Relaxed surfaces of SCuI2Bi (P3m1)

Miller indices refer to the conventional cell with roughly a = 4.2 Å, c = 10.1 Å. A slab's termination, or an adsorbate's site, needn't be the most stable one. Unless it was free, the lattice is the bulk crystal's, which may come from another functional.

A (0001) slab (2 Bi, 2 Cu, 4 I and 2 S atoms), relaxed in r2SCAN+rVV10 with the first 4 atoms held:
10
Lattice="4.185 0 0 -2.0925 3.6243 0 0 0 31.1256" pbc="T T F"
Cu 0 0 12.926
I 0 2.416 13.888
I 2.093 1.208 17.237
Bi 0 2.416 19.368
I 2.093 1.208 7.222
Bi 0 2.416 9.374
S 0 0 10.713
S 0 0 20.718
Cu 0 0 22.944
I 0 2.416 23.893

A (01-14) slab (6 Bi, 6 Cu, 12 I and 6 S atoms), relaxed in r2SCAN+rVV10 with the first 16 atoms held:
30
Lattice="4.185 0 0 0 17.6158 0 0 0 30.9205" pbc="T T F"
Bi 0 3.218 13.015
S 0 5.974 13.276
I 0 0.019 13.396
I 0 11.756 13.407
Cu 2.093 10.214 13.513
Bi 2.093 6.201 15.074
S 2.093 8.956 15.335
I 2.093 3.002 15.455
I 2.093 14.738 15.466
Cu 0 13.197 15.572
Bi 0 9.183 17.133
S 0 11.939 17.394
I 0 0.105 17.525
I 0 5.985 17.514
Cu 2.093 16.18 17.63
Bi 2.093 12.166 19.192
I 2.093 3.27 6.826
Cu 0 2.701 8.216
S 0 0.725 9.179
Cu 2.093 4.19 9.271
I 0 5.806 9.341
Bi 2.093 0.416 10.778
S 2.093 3.052 11.202
I 2.093 8.795 11.344
Cu 0 7.271 11.489
S 2.093 14.872 19.446
I 2.093 8.987 19.609
Bi 0 16.444 20.195
I 2.093 0.818 21.38
I 0 12.301 21.549

A (10-13) slab (6 Bi, 6 Cu, 12 I and 6 S atoms), relaxed in r2SCAN+rVV10 with the first 15 atoms held:
30
Lattice="4.185 0 0 2.0925 14.7772 0 0 0 30.8131" pbc="T T F"
I 2.093 12.095 12.139
Cu 2.093 5.62 12.239
Bi 4.185 14.427 12.889
S 4.185 1.453 13.064
I 4.185 5.383 13.766
I 4.185 9.428 14.593
Cu 4.185 2.953 14.694
Bi 2.093 11.76 15.343
S 4.185 13.564 15.519
I 2.093 2.716 16.22
I 2.093 6.761 17.048
Cu 2.093 0.286 17.148
Bi 4.185 9.093 17.797
S 2.093 10.897 17.973
I 4.185 0.049 18.674
I 4.185 2.488 7.206
Bi 2.092 4.945 8.052
S 4.185 6.546 8.343
I 4.185 14.719 9.665
Bi 4.185 2.263 10.403
Cu 4.185 7.311 10.357
S 2.092 4.1 10.597
I 2.092 8.152 11.49
Cu 2.093 12.37 19.648
S 4.185 8.45 20.298
Bi 2.093 6.706 20.618
I 4.185 12.213 21.274
I 4.185 4.726 21.768
Cu 4.185 9.82 22.085
I 2.093 8.495 23.173
